Relaxed structures from a DFT study of a kink in the B step (close-packed, with a triangular microfacet) on the (111) surface of Pt (Fm-3m); unreconstructed, from the vicinal (17 19 9) surface with kinks 12.5 Å apart and terraces 8.0 Å wide

They can include metastable forms, forms that only their symmetry keeps from distorting, and reference structures, such as a clean host or a free molecule. Many lattices were held, and may come from another functional.

A slab (18 Pt atoms), relaxed in PBEsol:
18
Lattice="2.7694 0 0 0 8.3082 0 0 0 23.1" pbc="T T F"
Pt 2.077 5.451 6.183
Pt 0.692 7.68 6.691
Pt 2.077 1.561 7.246
Pt 0.692 3.81 7.802
Pt 2.077 6.193 8.713
Pt 0.692 0.232 9.316
Pt 2.077 2.543 9.859
Pt 0.692 4.785 10.571
Pt 2.077 7.114 11.24
Pt 0.692 1.194 11.86
Pt 2.077 3.523 12.529
Pt 0.692 5.765 13.241
Pt 2.077 8.076 13.784
Pt 0.692 2.115 14.387
Pt 2.077 4.498 15.298
Pt 0.692 6.747 15.854
Pt 2.077 0.628 16.409
Pt 0.692 2.857 16.917

A slab (83 Pt atoms), relaxed in PBEsol:
83
Lattice="12.6909 0 0 1.5108 8.1696 0 0 0 23.9" pbc="T T F"
Pt 1.721 4.066 6.238
Pt 11.749 4.547 6.354
Pt 9.086 5.036 6.492
Pt 6.368 5.522 6.619
Pt 3.609 5.946 6.703
Pt 13.592 6.498 6.791
Pt 10.87 6.987 6.928
Pt 8.142 7.466 7.053
Pt 5.401 7.935 7.141
Pt 1.198 0.247 7.288
Pt 11.148 0.715 7.414
Pt 8.413 1.194 7.552
Pt 5.69 1.685 7.663
Pt 2.999 2.219 7.702
Pt 12.93 2.653 7.915
Pt 10.207 3.15 8.053
Pt 7.503 3.647 8.164
Pt 4.807 4.158 8.333
Pt 2.112 4.742 8.71
Pt 12.07 5.24 8.87
Pt 9.355 5.743 9.018
Pt 6.645 6.241 9.146
Pt 3.952 6.769 9.259
Pt 13.909 7.299 9.396
Pt 11.179 7.797 9.549
Pt 6.941 0.123 9.685
Pt 4.222 0.635 9.769
Pt 1.515 1.138 9.911
Pt 11.475 1.637 10.049
Pt 8.752 2.139 10.167
Pt 6.041 2.637 10.283
Pt 3.34 3.102 10.45
Pt 13.291 3.593 10.64
Pt 10.562 4.089 10.801
Pt 7.845 4.588 10.945
Pt 5.121 5.095 11.074
Pt 2.407 5.623 11.23
Pt 12.371 6.13 11.388
Pt 9.652 6.629 11.546
Pt 6.942 7.124 11.671
Pt 4.239 7.652 11.798
Pt 0 0 11.95
Pt 9.963 0.518 12.102
Pt 7.26 1.046 12.229
Pt 4.55 1.54 12.354
Pt 1.83 2.039 12.512
Pt 11.795 2.547 12.67
Pt 9.081 3.074 12.826
Pt 6.357 3.582 12.955
Pt 3.64 4.08 13.099
Pt 0.911 4.577 13.26
Pt 10.862 5.068 13.45
Pt 8.161 5.532 13.617
Pt 5.45 6.03 13.733
Pt 2.726 6.533 13.851
Pt 12.687 7.032 13.989
Pt 9.979 7.535 14.131
Pt 7.261 8.047 14.215
Pt 3.022 0.372 14.351
Pt 0.293 0.871 14.504
Pt 10.249 1.4 14.641
Pt 7.556 1.928 14.754
Pt 4.847 2.426 14.882
Pt 2.132 2.929 15.03
Pt 12.09 3.427 15.19
Pt 9.394 4.012 15.567
Pt 6.699 4.522 15.736
Pt 3.995 5.02 15.847
Pt 1.272 5.517 15.985
Pt 11.203 5.951 16.198
Pt 8.512 6.484 16.237
Pt 5.789 6.976 16.348
Pt 3.054 7.454 16.486
Pt 13.004 7.922 16.612
Pt 8.801 0.235 16.759
Pt 6.06 0.703 16.847
Pt 3.332 1.182 16.972
Pt 0.61 1.672 17.109
Pt 10.593 2.223 17.197
Pt 7.834 2.647 17.281
Pt 5.116 3.134 17.408
Pt 2.453 3.622 17.546
Pt 12.481 4.103 17.662

A slab (14 Pt atoms), relaxed in PBEsol:
14
Lattice="2.7694 0 0 0 8.3082 0 0 0 20.5" pbc="T T F"
Pt 2.077 1.738 6.205
Pt 0.692 3.971 6.711
Pt 2.077 6.165 7.224
Pt 0.692 0.089 7.817
Pt 2.077 2.47 8.724
Pt 0.692 4.864 9.29
Pt 2.077 7.207 9.869
Pt 0.692 1.102 10.631
Pt 2.077 3.444 11.21
Pt 0.692 5.838 11.776
Pt 2.077 8.219 12.683
Pt 0.692 2.143 13.276
Pt 2.077 4.337 13.789
Pt 0.692 6.57 14.295

A slab (63 Pt atoms), relaxed in PBEsol:
63
Lattice="12.6909 0 0 1.5108 8.1696 0 0 0 21" pbc="T T F"
Pt 11.073 0.924 6.252
Pt 8.408 1.406 6.356
Pt 5.742 1.888 6.494
Pt 3.024 2.37 6.63
Pt 12.967 2.798 6.722
Pt 10.252 3.35 6.811
Pt 7.523 3.846 6.926
Pt 4.796 4.319 7.066
Pt 2.058 4.788 7.163
Pt 12.052 5.263 7.281
Pt 9.308 5.739 7.383
Pt 6.575 6.225 7.517
Pt 3.855 6.716 7.647
Pt 13.858 7.24 7.705
Pt 11.101 7.675 7.909
Pt 8.379 8.167 8.041
Pt 4.164 0.494 8.169
Pt 1.458 1 8.345
Pt 11.456 1.588 8.736
Pt 8.735 2.074 8.873
Pt 6.024 2.578 9.013
Pt 3.305 3.073 9.144
Pt 13.298 3.621 9.262
Pt 10.579 4.177 9.38
Pt 7.851 4.671 9.508
Pt 5.123 5.169 9.648
Pt 2.402 5.69 9.746
Pt 12.394 6.223 9.886
Pt 9.669 6.723 10.015
Pt 6.951 7.215 10.149
Pt 4.234 7.705 10.287
Pt 0 0 10.5
Pt 9.968 0.465 10.713
Pt 7.251 0.954 10.851
Pt 4.533 1.447 10.985
Pt 1.808 1.946 11.114
Pt 11.8 2.479 11.254
Pt 9.079 3.001 11.352
Pt 6.35 3.498 11.492
Pt 3.623 3.992 11.62
Pt 0.903 4.549 11.738
Pt 10.897 5.096 11.856
Pt 8.178 5.592 11.987
Pt 5.467 6.095 12.127
Pt 2.745 6.582 12.264
Pt 12.743 7.17 12.655
Pt 10.038 7.676 12.831
Pt 5.823 0.002 12.959
Pt 3.101 0.495 13.091
Pt 0.344 0.93 13.295
Pt 10.347 1.454 13.353
Pt 7.626 1.945 13.483
Pt 4.894 2.43 13.617
Pt 2.15 2.907 13.719
Pt 12.144 3.381 13.837
Pt 9.405 3.851 13.934
Pt 6.679 4.324 14.074
Pt 3.95 4.819 14.189
Pt 1.234 5.371 14.278
Pt 11.178 5.8 14.37
Pt 8.459 6.282 14.506
Pt 5.794 6.764 14.644
Pt 3.128 7.245 14.748
